Relaxed surfaces of Zn2SnTiN4 (Pmn21)

Miller indices refer to the conventional cell with roughly a = 6.6 Å, b = 5.7 Å, c = 5.4 Å. A slab's termination, or an adsorbate's site, needn't be the most stable one. Unless it was free, the lattice is the bulk crystal's, which may come from another functional.

A (010) slab with O added as an adsorbate (16 N, 1 O, 4 Sn, 4 Ti and 8 Zn atoms), relaxed in r2SCAN+rVV10 with the first 20 atoms held:
33
Lattice="5.3324 0 0 0 6.6298 0 0 0 24.1811" pbc="T T F"
N 3.342 1.735 6.124
N 3.342 4.895 6.124
Zn 5.231 1.68 6.403
Zn 5.231 4.949 6.403
Ti 2.708 3.315 6.94
Sn 2.71 0 6.958
N 0.773 3.315 7.039
N 0.643 0 7.135
N 3.298 3.315 8.833
N 3.473 0 8.93
Ti 0.037 0 9.015
Sn 0.022 3.315 9.003
Zn 2.722 1.658 9.846
Zn 2.722 4.972 9.846
N 0.677 1.588 9.894
N 0.677 5.042 9.894
Zn 0.056 1.657 11.835
N 3.344 1.727 11.787
N 3.344 4.903 11.787
Zn 0.056 4.973 11.835
Sn 2.658 -0.001 12.687
N 0.832 3.321 12.712
Ti 2.732 3.307 12.662
N 0.612 0.023 12.895
N 3.351 3.27 14.553
Sn 0.078 3.387 14.639
N 3.428 6.558 14.611
Ti 0.018 6.618 14.862
Zn 2.594 4.946 15.291
Zn 2.835 1.588 15.476
N 0.842 1.7 15.54
N 0.708 5.04 15.583
O 5.137 1.178 16.403

A (010) slab with O added as an adsorbate (16 N, 1 O, 4 Sn, 4 Ti and 8 Zn atoms), relaxed in r2SCAN+rVV10 with the first 20 atoms held:
33
Lattice="5.3324 0 0 0 6.6298 0 0 0 24.1811" pbc="T T F"
N 3.342 1.735 6.124
N 3.342 4.895 6.124
Zn 5.231 1.68 6.403
Zn 5.231 4.949 6.403
Ti 2.708 3.315 6.94
Sn 2.71 0 6.958
N 0.773 3.315 7.039
N 0.643 0 7.135
N 3.298 3.315 8.833
N 3.473 0 8.93
Ti 0.037 0 9.015
Sn 0.022 3.315 9.003
Zn 2.722 1.658 9.846
Zn 2.722 4.972 9.846
N 0.677 1.588 9.894
N 0.677 5.042 9.894
Zn 0.056 1.657 11.835
N 3.344 1.727 11.787
N 3.344 4.903 11.787
Zn 0.056 4.973 11.835
Sn 2.692 0.006 12.695
N 0.81 3.313 12.732
Ti 2.716 3.309 12.673
N 0.638 0.008 12.86
N 3.326 3.314 14.535
N 3.445 6.602 14.638
Sn 0.069 3.341 14.681
Ti 0.056 6.599 14.754
Zn 2.586 4.98 15.311
Zn 2.985 1.63 15.557
N 0.685 5.042 15.554
N 0.546 1.571 15.668
O 1.483 1.758 16.7

A (010) slab with O added as an adsorbate (16 N, 1 O, 4 Sn, 4 Ti and 8 Zn atoms), relaxed in r2SCAN+rVV10 with the first 20 atoms held:
33
Lattice="5.3324 0 0 0 6.6298 0 0 0 24.1811" pbc="T T F"
N 3.342 1.735 6.124
N 3.342 4.895 6.124
Zn 5.231 1.68 6.403
Zn 5.231 4.949 6.403
Ti 2.708 3.315 6.94
Sn 2.71 0 6.958
N 0.773 3.315 7.039
N 0.643 0 7.135
N 3.298 3.315 8.833
N 3.473 0 8.93
Ti 0.037 0 9.015
Sn 0.022 3.315 9.003
Zn 2.722 1.658 9.846
Zn 2.722 4.972 9.846
N 0.677 1.588 9.894
N 0.677 5.042 9.894
Zn 0.056 1.657 11.835
N 3.344 1.727 11.787
N 3.344 4.903 11.787
Zn 0.056 4.973 11.835
Sn 2.696 0 12.711
N 0.83 3.316 12.726
Ti 2.71 3.315 12.671
N 0.634 0 12.854
N 3.439 3.307 14.449
Ti 0.043 0.003 14.733
Sn 0.179 3.316 14.728
N 3.437 6.628 14.694
Zn 2.579 1.509 15.555
N 0.677 1.564 15.567
N 0.67 5.071 15.568
Zn 2.57 5.139 15.576
O 3.27 3.327 15.943

A (010) slab with O added as an adsorbate (16 N, 1 O, 4 Sn, 4 Ti and 8 Zn atoms), relaxed in r2SCAN+rVV10 with the first 20 atoms held:
33
Lattice="5.3324 0 0 0 6.6298 0 0 0 24.1811" pbc="T T F"
N 3.342 1.735 6.124
N 3.342 4.895 6.124
Zn 5.231 1.68 6.403
Zn 5.231 4.949 6.403
Ti 2.708 3.315 6.94
Sn 2.71 0 6.958
N 0.773 3.315 7.039
N 0.643 0 7.135
N 3.298 3.315 8.833
N 3.473 0 8.93
Ti 0.037 0 9.015
Sn 0.022 3.315 9.003
Zn 2.722 1.658 9.846
Zn 2.722 4.972 9.846
N 0.677 1.588 9.894
N 0.677 5.042 9.894
Zn 0.056 1.657 11.835
N 3.344 1.727 11.787
N 3.344 4.903 11.787
Zn 0.056 4.973 11.835
Sn 2.631 0.014 12.643
N 0.829 3.312 12.744
Ti 2.724 3.303 12.665
N 0.604 6.627 12.882
N 3.387 3.175 14.527
N 3.558 6.213 14.472
Sn 0.092 3.278 14.713
Ti 0.116 6.579 14.876
Zn 2.577 4.761 15.312
N 0.758 1.588 15.588
Zn 2.6 1.766 15.578
N 0.747 4.982 15.623
O 3.695 0.233 15.817

A (010) slab with S added as an adsorbate (16 N, 1 S, 4 Sn, 4 Ti and 8 Zn atoms), relaxed in r2SCAN+rVV10 with the first 20 atoms held:
33
Lattice="5.3324 0 0 0 6.6298 0 0 0 24.1811" pbc="T T F"
N 3.342 1.735 6.124
N 3.342 4.895 6.124
Zn 5.231 1.68 6.403
Zn 5.231 4.949 6.403
Ti 2.708 3.315 6.94
Sn 2.71 0 6.958
N 0.773 3.315 7.039
N 0.643 0 7.135
N 3.298 3.315 8.833
N 3.473 0 8.93
Ti 0.037 0 9.015
Sn 0.022 3.315 9.003
Zn 2.722 1.658 9.846
Zn 2.722 4.972 9.846
N 0.677 1.588 9.894
N 0.677 5.042 9.894
Zn 0.056 1.657 11.835
N 3.344 1.727 11.787
N 3.344 4.903 11.787
Zn 0.056 4.973 11.835
Sn 2.676 0.006 12.695
N 0.826 3.313 12.721
Ti 2.733 3.306 12.669
N 0.62 0.025 12.912
N 3.353 3.286 14.532
N 3.441 6.602 14.607
Sn 0.083 3.36 14.65
Ti 0.029 6.605 14.833
Zn 2.622 4.969 15.279
N 0.723 5.038 15.548
Zn 2.894 1.632 15.644
N 0.814 1.671 15.609
S 4.977 1.37 16.956

A (010) slab with S added as an adsorbate (16 N, 1 S, 4 Sn, 4 Ti and 8 Zn atoms), relaxed in r2SCAN+rVV10 with the first 20 atoms held:
33
Lattice="5.3324 0 0 0 6.6298 0 0 0 24.1811" pbc="T T F"
N 3.342 1.735 6.124
N 3.342 4.895 6.124
Zn 5.231 1.68 6.403
Zn 5.231 4.949 6.403
Ti 2.708 3.315 6.94
Sn 2.71 0 6.958
N 0.773 3.315 7.039
N 0.643 0 7.135
N 3.298 3.315 8.833
N 3.473 0 8.93
Ti 0.037 0 9.015
Sn 0.022 3.315 9.003
Zn 2.722 1.658 9.846
Zn 2.722 4.972 9.846
N 0.677 1.588 9.894
N 0.677 5.042 9.894
Zn 0.056 1.657 11.835
N 3.344 1.727 11.787
N 3.344 4.903 11.787
Zn 0.056 4.973 11.835
Sn 2.706 0.006 12.705
N 0.804 3.312 12.731
Ti 2.716 3.306 12.679
N 0.648 0.022 12.88
N 3.311 3.297 14.524
N 3.47 6.562 14.628
Sn 0.051 3.393 14.661
Ti 0.049 6.611 14.751
Zn 2.583 4.961 15.332
N 0.686 5.062 15.568
Zn 3.208 1.616 15.719
N 0.247 1.652 15.742
S 1.418 1.655 17.067

A (010) slab (16 N, 4 Sn, 4 Ti and 8 Zn atoms), relaxed in r2SCAN+rVV10 with the first 20 atoms held:
32
Lattice="5.3324 0 0 0 6.6298 0 0 0 24.1811" pbc="T T F"
N 3.342 1.735 6.124
N 3.342 4.895 6.124
Zn 5.231 1.68 6.403
Zn 5.231 4.949 6.403
Ti 2.708 3.315 6.94
Sn 2.71 0 6.958
N 0.773 3.315 7.039
N 0.643 0 7.135
N 3.298 3.315 8.833
N 3.473 0 8.93
Ti 0.037 0 9.015
Sn 0.022 3.315 9.003
Zn 2.722 1.658 9.846
Zn 2.722 4.972 9.846
N 0.677 1.588 9.894
N 0.677 5.042 9.894
Zn 0.056 1.657 11.835
N 3.344 1.727 11.787
N 3.344 4.903 11.787
Zn 0.056 4.973 11.835
Sn 2.688 0 12.677
Ti 2.704 3.315 12.665
N 0.632 0 12.848
N 0.807 3.315 12.75
N 3.309 3.313 14.546
N 3.438 6.629 14.641
Sn 0.043 3.314 14.723
Ti 0.041 6.628 14.74
Zn 2.562 1.632 15.276
Zn 2.564 4.993 15.275
N 0.674 1.579 15.557
N 0.674 5.049 15.556

A (010) slab (16 N, 4 Sn, 4 Ti and 8 Zn atoms), relaxed in HSE06+D4 with the first 20 atoms held:
32
Lattice="5.3324 0 0 0 6.6298 0 0 0 24.1811" pbc="T T F"
N 3.342 1.735 6.124
N 3.342 4.895 6.124
Zn 5.231 1.68 6.403
Zn 5.231 4.949 6.403
Ti 2.708 3.315 6.94
Sn 2.71 0 6.958
N 0.773 3.315 7.039
N 0.643 0 7.135
N 3.298 3.315 8.833
N 3.473 0 8.93
Ti 0.037 0 9.015
Sn 0.022 3.315 9.003
Zn 2.722 1.658 9.846
Zn 2.722 4.972 9.846
N 0.677 1.588 9.894
N 0.677 5.042 9.894
Zn 0.056 1.657 11.835
N 3.344 1.727 11.787
N 3.344 4.903 11.787
Zn 0.056 4.973 11.835
Ti 2.707 3.315 12.645
Sn 2.694 0 12.659
N 0.827 3.315 12.738
N 0.652 0 12.837
N 3.327 3.315 14.502
N 3.455 0 14.604
Ti 0.049 0 14.704
Sn 0.052 3.315 14.686
Zn 2.577 1.635 15.247
Zn 2.577 4.995 15.247
N 0.678 1.579 15.5
N 0.678 5.051 15.5

A (010) slab with O added as an adsorbate (16 N, 1 O, 4 Sn, 4 Ti and 8 Zn atoms), relaxed in HSE06+D4 with the first 20 atoms held:
33
Lattice="5.3324 0 0 0 6.6298 0 0 0 24.1811" pbc="T T F"
N 3.342 1.735 6.124
N 3.342 4.895 6.124
Zn 5.231 1.68 6.403
Zn 5.231 4.949 6.403
Ti 2.708 3.315 6.94
Sn 2.71 0 6.958
N 0.773 3.315 7.039
N 0.643 0 7.135
N 3.298 3.315 8.833
N 3.473 0 8.93
Ti 0.037 0 9.015
Sn 0.022 3.315 9.003
Zn 2.722 1.658 9.846
Zn 2.722 4.972 9.846
N 0.677 1.588 9.894
N 0.677 5.042 9.894
Zn 0.056 1.657 11.835
N 3.344 1.727 11.787
N 3.344 4.903 11.787
Zn 0.056 4.973 11.835
Ti 2.735 3.307 12.64
Sn 2.666 -0.001 12.668
N 0.852 3.32 12.7
N 0.633 0.022 12.883
N 3.366 3.276 14.508
Sn 0.08 3.388 14.602
N 3.444 6.561 14.574
Ti 0.022 6.617 14.824
Zn 2.604 4.95 15.263
Zn 2.825 1.592 15.425
N 0.832 1.697 15.48
N 0.708 5.042 15.52
O 5.167 1.171 16.356

A (010) slab with S added as an adsorbate (16 N, 1 S, 4 Sn, 4 Ti and 8 Zn atoms), relaxed in HSE06+D4 with the first 20 atoms held:
33
Lattice="5.3324 0 0 0 6.6298 0 0 0 24.1811" pbc="T T F"
N 3.342 1.735 6.124
N 3.342 4.895 6.124
Zn 5.231 1.68 6.403
Zn 5.231 4.949 6.403
Ti 2.708 3.315 6.94
Sn 2.71 0 6.958
N 0.773 3.315 7.039
N 0.643 0 7.135
N 3.298 3.315 8.833
N 3.473 0 8.93
Ti 0.037 0 9.015
Sn 0.022 3.315 9.003
Zn 2.722 1.658 9.846
Zn 2.722 4.972 9.846
N 0.677 1.588 9.894
N 0.677 5.042 9.894
Zn 0.056 1.657 11.835
N 3.344 1.727 11.787
N 3.344 4.903 11.787
Zn 0.056 4.973 11.835
Ti 2.737 3.306 12.648
Sn 2.683 0.005 12.675
N 0.847 3.313 12.71
N 0.642 0.025 12.899
N 3.371 3.288 14.489
Sn 0.089 3.36 14.617
N 3.461 6.592 14.567
Ti 0.034 6.6 14.791
Zn 2.632 4.967 15.252
N 0.724 5.039 15.491
Zn 2.895 1.628 15.587
N 0.807 1.667 15.552
S 4.993 1.365 16.897
